Relaxed surfaces of HfTi2Cr3Ge3 (Amm2)

Miller indices refer to the conventional cell with roughly a = 3.4 Å, b = 11.5 Å, c = 6.7 Å. A slab's termination, or an adsorbate's site, needn't be the most stable one. Unless it was free, the lattice is the bulk crystal's, which may come from another functional.

A (102) slab (15 Cr, 15 Ge, 5 Hf and 10 Ti atoms, net moment 23.2 μB), relaxed in PBEsol with the first 13 atoms held:
45
Lattice="7.493 0 0 -1.4345 7.3544 0 0 0 25.6749" pbc="T T F"
Ge 5.867 1.159 11.031
Ge 0.014 5.981 11.031
Ge 2.194 2.663 12.268
Cr 3.705 4.498 12.263
Hf 5.48 6.652 12.682
Cr 2.152 0.314 12.823
Cr -0.104 2.172 12.823
Ti 4.58 1.873 13.197
Ti 0.962 4.854 13.197
Ge 5.956 4.097 13.412
Ge 2.881 6.63 13.412
Ge 0.643 0.78 14.649
Cr 2.154 2.615 14.644
Ge 5.195 6.306 7.239
Cr 0.659 0.8 7.595
Hf 2.585 3.138 8.017
Cr 5.208 4.054 8.174
Cr 2.982 5.887 8.174
Ge 3.012 0.502 8.434
Ge -0.084 3.052 8.434
Ti 5.53 1.175 8.52
Ti 0.094 5.653 8.52
Cr 5.284 6.415 9.789
Ge 3.761 4.566 9.974
Hf 0.988 1.2 10.289
Cr 3.697 2.175 10.357
Cr 1.427 4.045 10.357
Ti 6.164 3.738 10.798
Ti 2.489 6.766 10.798
Hf 3.971 4.82 15.097
Cr 5.853 0.27 15.305
Cr -0.856 5.797 15.305
Ti 6.89 2.956 15.552
Ti 1.582 7.329 15.552
Ge 4.363 2.218 15.719
Ge 1.342 4.707 15.719
Cr 0.647 0.785 17.061
Hf 2.394 2.906 17.423
Ge 5.181 6.289 17.358
Cr 5.172 3.87 17.457
Cr 2.808 5.818 17.457
Ti 5.34 1.131 17.739
Ti 0.087 5.457 17.739
Ge 2.833 0.327 18.227
Ge -0.222 2.844 18.227

A (131) slab (15 Cr, 15 Ge, 5 Hf and 10 Ti atoms, net moment 22.9 μB), relaxed in PBEsol with the first 15 atoms held:
45
Lattice="7.4781 0 0 1.4075 7.3596 0 0 0 25.7929" pbc="T T F"
Cr 6.568 1.053 11.11
Ge 2.065 6.577 11.139
Ge 2.784 2.641 12.269
Ge 5.746 4.993 12.348
Hf 4.134 0.319 12.539
Ti 7.737 3.302 12.54
Cr 1.355 0.623 12.925
Cr 7.976 6.117 12.917
Ti 3.221 5.101 13.055
Ge 6.581 1.094 13.524
Cr 5.014 2.93 13.494
Ge 1.23 4.517 14.653
Ge 4.192 6.87 14.732
Hf 2.58 2.195 14.923
Ti 6.183 5.179 14.924
Ge 7.271 6.243 7.446
Ge 1.408 1.225 7.507
Hf 1.092 3.894 7.856
Ti 4.788 6.942 7.996
Cr 3.535 2.35 8.245
Cr 5.861 4.247 8.248
Ti 6.384 1.297 8.442
Ge 3.528 4.767 8.43
Cr 1.981 6.612 8.705
Ge 4.355 0.788 9.957
Ge 7.3 3.121 10.015
Ti 1.803 1.419 10.183
Hf 7.106 5.812 10.178
Cr 2.085 4.245 10.45
Cr 4.297 6.07 10.437
Ti 4.719 3.306 10.61
Cr 5.04 0.603 15.387
Cr 7.299 2.472 15.388
Ti 1.664 6.981 15.445
Ge 5 3.012 15.807
Cr 3.429 4.846 15.957
Ti 4.605 6.911 17.211
Ge 1.324 1.393 17.316
Hf 1.096 4.053 17.275
Ge 7.128 6.354 17.269
Ti 6.212 1.532 17.485
Cr 3.582 2.435 17.633
Cr 5.76 4.314 17.611
Cr 2.018 6.541 18.067
Ge 3.56 4.732 18.543

A (122) slab (15 Cr, 15 Ge, 5 Hf and 10 Ti atoms, net moment 16.6 μB), relaxed in PBEsol with the first 16 atoms held:
45
Lattice="6.6724 0 0 -3.3195 8.9316 0 0 0 25.3232" pbc="T T F"
Ge 3.335 0.161 10.834
Ti 6.014 0.189 10.801
Cr 4.158 2.43 10.791
Cr 0.842 6.864 10.83
Ge 3.369 6.606 11.134
Hf 1.963 4.303 11.217
Cr 1.625 1.489 11.904
Ti -1.369 7.61 12.586
Ge -0.084 5.323 12.651
Cr 4.161 0.535 13.032
Ti -0.658 2.792 13.003
Ge 3.335 2.764 13.036
Cr 4.158 5.033 12.993
Ge 0.016 0.278 13.336
Hf 1.963 6.906 13.419
Cr 1.625 4.092 14.106
Cr -1.263 4.849 7.821
Ge 0.011 0.056 8.133
Ge 0.068 6.768 8.336
Ti 5.248 2.268 8.422
Cr 0.608 4.368 8.648
Ge 3.257 3.974 8.73
Cr 1.01 8.893 8.717
Ti 2.645 6.577 8.77
Hf 1.977 1.627 9.041
Cr -1.688 7.826 9.654
Ti -1.43 5.004 10.433
Ge -0.052 2.711 10.489
Ti 1.961 1.276 14.77
Ge -0.075 7.908 14.817
Ti -0.683 5.381 15.17
Ge 3.344 5.393 15.193
Cr 4.146 3.136 15.309
Cr -2.506 7.673 15.272
Ge 0 2.881 15.49
Hf 5.246 0.554 15.675
Cr 1.601 6.616 16.311
Ti 1.946 3.916 16.821
Cr 0.752 1.211 17.225
Ge 3.155 1.593 17.194
Ti -0.823 7.92 17.218
Cr 4.24 5.711 17.364
Ge 3.174 7.916 17.645
Hf 5.273 3.18 17.683
Ge 0.018 5.474 17.809

A (140) slab (30 Cr, 30 Ge, 10 Hf and 20 Ti atoms, net moment 34.1 μB), relaxed in PBEsol with the first 28 atoms held:
90
Lattice="9.5402 0 0 4.6433 12.4753 0 0 0 26.0264" pbc="T T F"
Ti 9.371 2.195 11.225
Ge 2.402 2.694 11.224
Ti 11.693 8.433 11.225
Ge 4.724 8.931 11.224
Cr 6.607 2.842 11.911
Cr 8.928 9.08 11.911
Ti 4.092 4.16 12.596
Ge 2.472 6.219 12.597
Ti 6.414 10.398 12.596
Ge 4.794 12.456 12.597
Hf 7.04 0.281 13.013
Ge 8.403 3.942 13.013
Cr 10.817 3.991 13.001
Cr 6.609 5.557 13.025
Hf 9.362 6.518 13.013
Ge 10.725 10.18 13.013
Cr 13.139 10.228 13.001
Cr 8.93 11.795 13.025
Ti 2.267 1.288 13.431
Ge 4.839 1.787 13.429
Ti 4.589 7.526 13.431
Ge 7.161 8.024 13.429
Cr 9.043 1.935 14.116
Cr 11.365 8.173 14.116
Ti 6.529 3.253 14.801
Ge 4.909 5.312 14.802
Ti 8.851 9.491 14.801
Ge 7.23 11.549 14.802
Cr 13.538 11.264 7.97
Ge 4.923 1.86 8.118
Ge 7.131 8.042 8.105
Ge 6.244 12.044 8.088
Ge 3.49 5.547 8.408
Ti 11.027 12.214 8.401
Ti 8.616 5.904 8.482
Hf 2.27 2.175 8.639
Cr 9.089 0.867 8.695
Cr 5.994 5.812 8.652
Hf 4.459 8.227 8.679
Cr 8.519 12.096 8.683
Ge 9.445 3.459 8.834
Cr 11.338 7.278 8.764
Ge 11.712 9.75 8.795
Ti 6.909 3.149 9.202
Ti 9.151 9.359 9.185
Cr 6.443 10.042 9.56
Cr 4.244 3.701 9.719
Ge 7.267 0.904 10.436
Ti 11.16 5.029 10.372
Ge 9.553 7.136 10.441
Ti 13.398 11.203 10.486
Cr 1.722 0.252 10.638
Cr 8.382 4.873 10.712
Cr 4.115 6.475 10.743
Cr 10.656 11.107 10.721
Hf 4.604 1.19 10.831
Hf 6.904 7.432 10.821
Ge 8.195 11.112 10.848
Ge 5.939 4.881 10.867
Ge 1.356 3.001 15.179
Hf 2.259 5.6 15.191
Ge 3.676 9.277 15.157
Hf 4.595 11.849 15.205
Cr 3.791 3.036 15.342
Cr 9.04 4.619 15.322
Cr 6.091 9.296 15.286
Cr 11.361 10.859 15.301
Ti 4.704 0.288 15.575
Ge 7.283 0.894 15.594
Ge 9.605 7.116 15.575
Ti 7.021 6.566 15.653
Cr 4.169 7.275 16.322
Cr 1.984 1.032 16.419
Ti 11.353 8.569 16.812
Ti 9.034 2.311 16.857
Ge 7.304 4.231 17.186
Ge 9.692 10.524 17.232
Cr 8.359 8.401 17.255
Cr 5.926 2.03 17.368
Cr 1.771 3.918 17.35
Hf 4.661 4.8 17.377
Cr 4.247 10.018 17.373
Hf 6.962 10.845 17.351
Ti 9.456 5.639 17.575
Ge 5.958 8.177 17.623
Ti 11.883 11.858 17.598
Ge 3.495 2.364 17.841
Ge 2.428 6.284 17.897
Ge 4.852 12.474 17.931
Cr 4.754 0.352 18.156
